Relaxed structures: R-3c NdAlO3(01-12) on 4H SiC(11-20)

2 cells of NdAlO3(01-12) on 1 of SiC(11-20), with [2-1-10] along [1-100]; the film is strained by +0.1% and −4.6% in the plane and +1.7% along its normal. The learned potential PET-MAD placed the film on the substrate, for up to three pairs of terminations. DFT then relaxed up to 6 Å on each side of the interface, with the rest of the substrate held and the rest of the film rigid, and the same atoms of each slab alone.

The interface (20 Al, 48 C, 20 Nd, 60 O and 48 Si atoms), relaxed in r2SCAN+rVV10:
196
Lattice="5.3243 0 0 0 10.0628 0 0 0 51.2" pbc="T T F"
C 2.645 1.851 6.55
C 0.902 4.351 6.632
C 2.679 6.88 6.555
C 4.418 9.383 6.633
Si 2.85 0.123 6.792
Si 1.081 2.62 6.819
Si 2.468 5.153 6.795
Si 4.242 7.652 6.822
Si 3.545 2.509 8.041
Si 1.777 7.544 8.042
C 5.302 1.866 8.088
C 3.55 4.388 8.086
Si 5.302 5.022 8.067
C 0.02 6.898 8.088
C 1.769 9.423 8.086
Si 0.018 10.053 8.069
C 2.665 1.886 9.626
C 0.871 4.41 9.638
C 2.658 6.919 9.625
C 4.45 9.441 9.641
Si 0.885 2.518 9.657
Si 2.649 5.029 9.653
Si 4.438 7.549 9.657
Si 2.672 10.06 9.653
C 5.322 1.882 11.177
Si 3.547 2.513 11.171
C 3.547 4.406 11.174
Si 5.322 5.027 11.177
C 0.002 6.913 11.177
Si 1.776 7.545 11.171
C 1.777 9.437 11.175
Si 0.002 10.059 11.177
C 2.662 1.884 12.711
Si 0.887 2.515 12.711
C 0.887 4.407 12.711
Si 2.662 5.03 12.711
C 2.662 6.916 12.711
Si 4.437 7.546 12.711
C 4.437 9.438 12.711
Si 2.662 10.062 12.711
C 0 1.884 14.248
Si 3.549 2.515 14.248
C 3.549 4.407 14.248
Si 0 5.03 14.248
C 0 6.916 14.248
Si 1.775 7.546 14.248
C 1.775 9.438 14.248
Si 0 10.062 14.248
C 2.662 1.884 15.785
Si 0.887 2.515 15.785
C 0.887 4.407 15.785
Si 2.662 5.03 15.785
C 2.662 6.916 15.785
Si 4.437 7.546 15.785
C 4.437 9.438 15.785
Si 2.662 10.062 15.785
C 0 1.884 17.322
Si 3.549 2.515 17.322
C 3.549 4.407 17.322
Si 0 5.03 17.322
C 0 6.916 17.322
Si 1.775 7.546 17.322
C 1.775 9.438 17.322
Si 0 10.062 17.322
C 2.661 1.883 18.854
Si 0.886 2.518 18.868
C 0.879 4.413 18.88
Si 2.656 5.028 18.855
C 2.661 6.914 18.855
Si 4.436 7.549 18.868
C 4.444 9.444 18.881
Si 2.666 10.06 18.857
Si 0.011 0.009 20.441
C 0.017 1.898 20.411
Si 3.564 2.521 20.369
C 3.533 4.409 20.383
Si 5.31 5.04 20.438
C 5.301 6.929 20.412
Si 1.755 7.552 20.369
C 1.787 9.439 20.385
C 2.655 1.862 21.931
Si 2.629 5.015 21.928
C 2.657 6.895 21.934
Si 2.693 10.046 21.929
Si 0.898 2.537 21.996
C 0.871 4.417 22.015
Si 4.417 7.566 21.996
C 4.451 9.447 22.022
Si 3.777 2.613 23.181
Si 1.529 7.645 23.181
C 3.566 4.358 23.356
C 1.76 9.387 23.364
C 0.035 1.875 23.481
C 5.271 6.907 23.489
Si 0.091 0.068 23.573
Si 5.246 5.094 23.569
O 0.345 4.77 25.16
O 5.002 9.816 25.178
Nd 2.731 4.946 25.62
Nd 2.709 9.993 25.574
O 1.411 1.234 26.997
Al 0.112 4.965 27.088
O 1.419 6.269 27.114
O 1.488 8.782 27.117
Al 0.052 9.994 27.09
O 3.994 6.192 27.232
O 4.031 3.696 27.282
O 1.506 3.752 27.268
O 3.992 1.165 27.35
Al 2.7 2.426 27.425
Al 2.703 7.473 27.421
O 4.018 8.73 27.42
Nd 0.042 2.458 29.047
O 0.22 5.009 29.105
Nd 0.045 7.482 29.058
O 0.294 10.039 29.095
O 2.529 2.372 29.2
Nd 2.697 4.956 29.174
O 2.527 7.409 29.197
Nd 2.719 9.987 29.179
O 3.972 3.777 30.837
O 3.981 8.811 30.831
O 4.161 1.264 30.934
O 4.159 6.303 30.949
Al 0.062 4.943 31.036
Al 0.074 9.976 31.03
Al 2.737 2.433 31.071
O 1.324 3.607 31.148
Al 2.738 7.468 31.072
O 1.324 8.639 31.148
O 1.465 1.113 31.251
O 1.465 6.144 31.251
Nd 0.084 2.403 32.942
O 2.936 2.498 32.945
O 5.205 4.839 32.949
Nd 0.084 7.434 32.942
O 2.936 7.53 32.945
O 5.205 9.87 32.949
Nd 2.733 4.936 32.954
Nd 2.733 9.967 32.954
O 1.352 1.193 34.642
O 1.352 6.224 34.642
O 1.491 3.731 34.747
O 1.491 8.762 34.747
Al 2.739 2.392 34.851
Al 0.077 4.908 34.851
Al 2.739 7.423 34.851
Al 0.077 9.939 34.851
O 3.987 1.053 34.955
O 3.987 6.085 34.955
O 4.127 3.59 35.058
O 4.127 8.622 35.058
Nd 2.746 4.88 36.749
Nd 2.746 9.911 36.749
O 2.542 2.285 36.756
Nd 0.07 2.382 36.761
O 0.274 4.976 36.752
O 2.542 7.316 36.756
Nd 0.07 7.413 36.761
O 0.274 10.007 36.752
O 4.014 3.67 38.449
O 4.014 8.702 38.449
O 4.154 1.177 38.554
O 4.154 6.208 38.554
Al 2.739 2.354 38.658
Al 0.077 4.869 38.658
Al 2.739 7.385 38.658
Al 0.077 9.901 38.658
O 1.476 1.036 38.848
O 1.342 3.548 38.763
O 1.476 6.067 38.848
O 1.342 8.58 38.763
O 2.936 2.396 40.541
O 2.936 7.428 40.541
O 5.225 4.823 40.628
Nd 2.746 4.875 40.572
Nd 2.746 9.906 40.572
O 5.225 9.854 40.628
Nd 0.124 2.335 40.679
Nd 0.124 7.366 40.679
Al 2.785 2.359 42.332
Al 2.785 7.39 42.332
O 1.458 1.104 42.418
O 1.458 6.136 42.418
O 1.491 3.632 42.455
O 1.491 8.664 42.455
O 3.969 1.052 42.657
Al 0.035 4.856 42.745
O 3.969 6.083 42.657
Al 0.035 9.887 42.745
O 4.008 3.589 42.756
O 4.008 8.621 42.756
Nd 2.546 4.879 44.255
Nd 2.546 9.91 44.255
O 0.43 4.904 44.543
O 0.43 9.935 44.543

The strained slab of R-3c NdAlO3(01-12) alone (20 Al, 20 Nd and 60 O atoms), relaxed in r2SCAN+rVV10:
100
Lattice="5.3243 0 0 0 10.0628 0 0 0 33.6" pbc="T T F"
O 5.034 4.957 7.187
O 5.034 9.986 7.187
Nd 2.868 4.99 7.551
Nd 2.868 10.021 7.551
O 1.472 1.275 8.9
O 1.471 6.306 8.899
Al 0.107 5.022 8.957
Al 0.107 10.054 8.957
O 1.52 3.8 9.06
O 1.52 8.831 9.06
O 3.982 1.208 9.298
O 4.018 3.735 9.349
O 3.982 6.239 9.298
O 4.018 8.766 9.349
Al 2.691 2.482 9.379
Al 2.691 7.514 9.379
O 0.302 0.028 11.031
Nd 0.028 2.508 11.007
O 0.302 5.06 11.032
Nd 0.028 7.539 11.007
O 2.466 2.424 11.142
Nd 2.708 5.002 11.108
O 2.466 7.456 11.143
Nd 2.708 10.034 11.108
O 3.979 3.815 12.758
O 3.979 8.846 12.758
O 4.144 1.306 12.866
O 4.144 6.337 12.866
Al 2.722 2.481 13.011
Al 0.069 4.992 12.967
Al 2.722 7.513 13.011
Al 0.069 10.023 12.967
O 1.316 3.655 13.098
O 1.316 8.687 13.098
O 1.456 1.161 13.2
O 1.456 6.193 13.2
Nd 0.075 2.451 14.892
O 2.927 2.546 14.895
O 5.196 4.887 14.898
Nd 2.724 4.984 14.903
Nd 0.075 7.482 14.892
O 2.927 7.578 14.895
O 5.196 9.919 14.898
Nd 2.724 10.015 14.903
O 1.343 1.241 16.592
O 1.343 6.273 16.592
O 1.482 3.779 16.697
O 1.482 8.811 16.697
Al 2.73 2.44 16.8
Al 0.068 4.956 16.8
Al 2.73 7.472 16.8
Al 0.068 9.988 16.8
O 3.978 1.101 16.905
O 3.978 6.133 16.905
O 4.118 3.639 17.008
O 4.118 8.67 17.008
O 2.534 2.333 18.705
Nd 0.062 2.43 18.71
Nd 2.737 4.928 18.699
O 0.265 5.024 18.702
O 2.534 7.365 18.705
Nd 0.062 7.461 18.71
Nd 2.737 9.96 18.699
O 0.265 10.055 18.702
O 4.005 3.719 20.399
O 4.005 8.75 20.399
O 4.145 1.225 20.504
O 4.145 6.257 20.504
Al 2.73 2.402 20.608
Al 0.068 4.917 20.607
Al 2.73 7.433 20.608
Al 0.068 9.949 20.607
O 1.333 3.596 20.712
O 1.333 8.628 20.712
O 1.467 1.084 20.798
O 1.467 6.115 20.798
O 2.928 2.444 22.491
Nd 2.737 4.923 22.522
O 2.928 7.476 22.491
Nd 2.737 9.954 22.522
Nd 0.115 2.383 22.629
O 5.216 4.871 22.578
Nd 0.115 7.414 22.629
O 5.216 9.902 22.578
Al 2.776 2.407 24.282
Al 2.776 7.438 24.282
O 1.449 1.153 24.367
O 1.482 3.68 24.405
O 1.449 6.184 24.367
O 1.482 8.712 24.405
O 3.961 1.1 24.607
O 3.961 6.131 24.607
O 3.999 3.638 24.705
Al 0.027 4.904 24.695
O 3.999 8.669 24.705
Al 0.027 9.935 24.695
Nd 2.537 4.927 26.204
Nd 2.537 9.958 26.204
O 0.422 4.952 26.493
O 0.422 9.984 26.493
